Relaxed crystal structures

Na2CdSiO4 (Pc), relaxed in r2SCAN:
{"group": "Pc", "cell": {"a": 5.431, "b": 5.766, "c": 8.842, "beta": 127.56}, "sites": [["Na", "2a", 0, 0.1852, 0], ["Na", "2a", 0.2498, 0.3385, 0.755], ["Cd", "2a", 0.5121, 0.1823, 0.5089], ["Si", "2a", 0.7623, 0.3168, 0.2542], ["O", "2a", 0.0707, 0.3083, 0.2618], ["O", "2a", 0.4761, 0.1819, 0.0604], ["O", "2a", 0.6599, 0.4127, 0.7459], ["O", "2a", 0.8498, 0.1942, 0.4493]]}
